Relaxed structures: P63mc CdBr2(0001) [4H polytype] on Pnma Ca2GeO4(101)

6 cells of CdBr2(0001) on 1 of Ca2GeO4(101), with [1-100] along [010]; the film is strained by +4.5% and −2.1% in the plane and −0.7% along its normal. The learned potential PET-MAD placed the film on the substrate, for up to three pairs of terminations. DFT then relaxed up to 6 Å on each side of the interface, with the rest of the substrate held and the rest of the film rigid, and the same atoms of each slab alone.

The interface (48 Br, 32 Ca, 24 Cd, 16 Ge and 64 O atoms), relaxed in r2SCAN+rVV10:
184
Lattice="6.7692 0 0 0 12.5038 0 0 0 56" pbc="T T F"
Ca 0.317 3.781 6.628
Ca 6.438 10.451 6.633
O 0.238 0.034 6.916
O 3.221 12.416 6.945
O 1.692 5.325 6.996
O 5.295 4.866 7.389
Ca 5.001 0.869 7.84
O 1.434 10.27 7.835
Ge 1.763 12.03 7.776
Ca 5.067 7.015 8.024
O 5.119 9.332 7.97
O 6.488 2.696 8.454
O 3.725 2.652 8.581
Ge 1.704 5.987 8.577
Ge 5.055 3.749 8.755
O 0.319 7.033 8.98
O 3.089 7.004 9.007
O 1.719 0.126 9.461
Ge 5.06 10.134 9.526
O 5.105 11.913 9.489
Ca 1.73 2.524 9.731
Ca 1.669 8.889 9.689
O 1.684 4.824 9.931
O 5.083 4.58 10.303
O 3.642 9.83 10.52
O 6.456 9.801 10.56
Ca 0.021 5.94 11.103
Ca 3.361 5.926 11.113
Ca 0.037 12.137 11.051
Ca 3.379 12.167 11.058
O 0.294 1.977 11.641
O 3.098 1.984 11.659
O 1.693 7.415 11.751
O 5.077 7.034 12.222
Ca 5.077 3.026 12.364
Ca 5.077 9.312 12.44
O 5.077 11.733 12.634
Ge 1.692 1.611 12.666
O 1.692 12.327 12.664
O 3.677 4.853 13.204
O 6.477 4.853 13.204
Ge 1.692 8.164 13.32
Ge 5.077 5.876 13.582
O 0.292 9.187 13.698
O 3.092 9.187 13.698
O 5.077 1.713 14.239
Ge 5.077 12.43 14.237
O 1.692 2.307 14.268
Ca 1.692 4.728 14.463
Ca 1.692 11.014 14.539
O 1.692 7.006 14.681
O 5.077 6.643 15.152
O 3.677 12.053 15.26
O 6.477 12.053 15.26
Ca 0 1.865 15.829
Ca 3.385 1.865 15.829
Ca 0 8.117 15.829
Ca 3.385 8.117 15.829
O 0.292 4.18 16.399
O 3.092 4.18 16.399
O 1.692 9.591 16.506
O 5.077 9.228 16.977
Ca 5.077 5.219 17.12
Ca 5.077 11.506 17.196
O 5.077 1.423 17.39
O 1.692 2.017 17.419
Ge 1.692 3.804 17.422
O 3.677 7.047 17.96
O 6.477 7.047 17.96
Ge 1.692 10.358 18.076
Ge 5.077 8.069 18.338
O 0.292 11.38 18.454
O 3.092 11.38 18.454
Ge 5.077 2.119 18.992
O 5.077 3.906 18.995
O 1.692 4.5 19.024
Ca 1.692 6.921 19.218
Ca 1.692 0.704 19.294
O 1.692 9.199 19.437
O 5.077 8.826 19.905
O 3.681 1.746 20.018
O 6.48 1.743 20
Ca 6.745 10.315 20.545
Ca 3.41 4.074 20.615
Ca 6.757 4.063 20.598
Ca 3.401 10.3 20.559
O 0.271 6.396 21.128
O 3.08 6.399 21.104
O 1.697 11.688 21.32
O 5.066 11.407 21.753
Ca 5.113 1.205 21.942
Ca 5.068 7.333 21.942
Ge 1.678 6.071 22.135
O 5.102 3.603 22.209
O 1.692 4.29 22.168
O 6.474 9.212 22.646
O 3.701 9.18 22.672
Ge 1.657 12.497 22.881
O 0.335 1.096 23.073
Ge 5.085 10.221 23.084
O 3.091 1.039 23.225
Ca 1.673 9.182 23.639
O 1.753 6.878 23.681
O 4.93 5.978 23.813
Ca 1.595 2.881 23.867
Ge 5.137 4.202 23.891
O 1.873 11.34 24.214
O 3.585 3.8 24.744
O 5.056 10.836 24.69
O 6.52 3.712 24.807
Ca 3.163 5.928 25.035
Ca 3.661 12.39 25.02
Br 5.173 1.067 27.516
Br 1.843 3.178 27.538
Br 5.171 5.326 27.52
Br 1.839 7.391 27.536
Br 5.194 9.414 27.549
Br 1.841 11.519 27.574
Cd 6.328 3.208 28.942
Cd 6.267 7.367 29.085
Cd 2.981 9.453 29.148
Cd 6.298 11.496 29.066
Cd 2.924 1.119 29.151
Cd 2.968 5.248 29.151
Br 0.621 1.105 30.596
Br 4.127 3.174 30.621
Br 0.655 5.282 30.583
Br 0.673 9.429 30.617
Br 4.026 7.351 30.69
Br 4.067 11.538 30.67
Br 5.063 1.099 33.76
Br 1.678 3.183 33.76
Br 5.063 5.267 33.76
Br 1.678 7.351 33.76
Br 5.063 9.435 33.76
Br 1.678 11.519 33.76
Cd 0.552 1.101 35.311
Cd 3.936 3.185 35.311
Cd 0.552 5.269 35.311
Cd 3.936 7.353 35.311
Cd 0.552 9.437 35.311
Cd 3.936 11.521 35.311
Br 2.804 1.101 36.865
Br 6.189 3.185 36.865
Br 2.804 5.269 36.865
Br 6.189 7.353 36.865
Br 2.804 9.437 36.865
Br 6.189 11.521 36.865
Br 5.077 1.1 40.019
Br 1.693 3.184 40.019
Br 5.077 5.268 40.019
Br 1.693 7.352 40.019
Br 5.077 9.436 40.019
Br 1.693 11.52 40.019
Cd 2.819 1.098 41.57
Cd 6.204 3.182 41.57
Cd 2.819 5.266 41.57
Cd 6.204 7.35 41.57
Cd 2.819 9.434 41.57
Cd 6.204 11.518 41.57
Br 0.568 1.099 43.121
Br 3.953 3.183 43.121
Br 0.568 5.266 43.121
Br 3.953 7.351 43.121
Br 0.568 9.434 43.121
Br 3.953 11.518 43.121
Br 4.997 1.099 46.253
Br 1.613 3.183 46.253
Br 4.997 5.267 46.253
Br 1.613 7.351 46.253
Br 4.997 9.435 46.253
Br 1.613 11.519 46.253
Cd 0.489 1.099 47.791
Cd 3.874 3.183 47.791
Cd 0.489 5.267 47.791
Cd 3.874 7.351 47.791
Cd 0.489 9.435 47.791
Cd 3.874 11.519 47.791
Br 2.748 1.101 49.33
Br 6.133 3.185 49.33
Br 2.748 5.269 49.33
Br 6.133 7.353 49.33
Br 2.748 9.437 49.33
Br 6.133 11.52 49.33

The strained slab of P63mc CdBr2(0001) [4H polytype] alone (48 Br and 24 Cd atoms), relaxed in r2SCAN+rVV10:
72
Lattice="6.7692 0 0 0 12.5038 0 0 0 35.84" pbc="T T F"
Br 5.169 1.094 7.029
Br 1.787 3.179 7.027
Br 5.168 5.262 7.028
Br 1.782 7.346 7.027
Br 5.17 9.429 7.026
Br 1.783 11.513 7.025
Cd 2.913 1.096 8.572
Cd 6.301 3.182 8.569
Cd 2.914 5.265 8.573
Cd 6.298 7.348 8.572
Cd 2.913 9.432 8.568
Cd 6.299 11.515 8.571
Br 0.655 1.096 10.11
Br 4.042 3.18 10.107
Br 0.657 5.266 10.111
Br 4.04 7.349 10.111
Br 0.658 9.431 10.111
Br 4.041 11.516 10.11
Br 5.073 1.098 13.245
Br 1.688 3.182 13.245
Br 5.073 5.266 13.245
Br 1.688 7.35 13.245
Br 5.073 9.434 13.245
Br 1.688 11.518 13.245
Cd 0.561 1.099 14.796
Cd 3.946 3.183 14.796
Cd 0.561 5.267 14.796
Cd 3.946 7.351 14.796
Cd 0.561 9.435 14.796
Cd 3.946 11.519 14.796
Br 2.814 1.099 16.35
Br 6.199 3.183 16.35
Br 2.814 5.267 16.35
Br 6.199 7.351 16.35
Br 2.814 9.435 16.35
Br 6.199 11.519 16.35
Br 5.087 1.098 19.504
Br 1.703 3.182 19.504
Br 5.087 5.266 19.504
Br 1.703 7.35 19.504
Br 5.087 9.434 19.504
Br 1.703 11.518 19.504
Cd 2.829 1.096 21.054
Cd 6.214 3.18 21.054
Cd 2.829 5.264 21.054
Cd 6.214 7.348 21.054
Cd 2.829 9.432 21.054
Cd 6.214 11.516 21.054
Br 0.578 1.097 22.606
Br 3.962 3.181 22.606
Br 0.578 5.265 22.606
Br 3.962 7.349 22.606
Br 0.578 9.433 22.606
Br 3.962 11.517 22.606
Br 5.007 1.097 25.738
Br 1.622 3.181 25.738
Br 5.007 5.265 25.738
Br 1.622 7.349 25.738
Br 5.007 9.433 25.738
Br 1.622 11.517 25.738
Cd 0.499 1.098 27.275
Cd 3.883 3.182 27.275
Cd 0.499 5.266 27.275
Cd 3.883 7.35 27.275
Cd 0.499 9.434 27.275
Cd 3.883 11.518 27.275
Br 2.758 1.099 28.815
Br 6.143 3.183 28.815
Br 2.758 5.267 28.815
Br 6.143 7.351 28.815
Br 2.758 9.435 28.815
Br 6.143 11.519 28.815
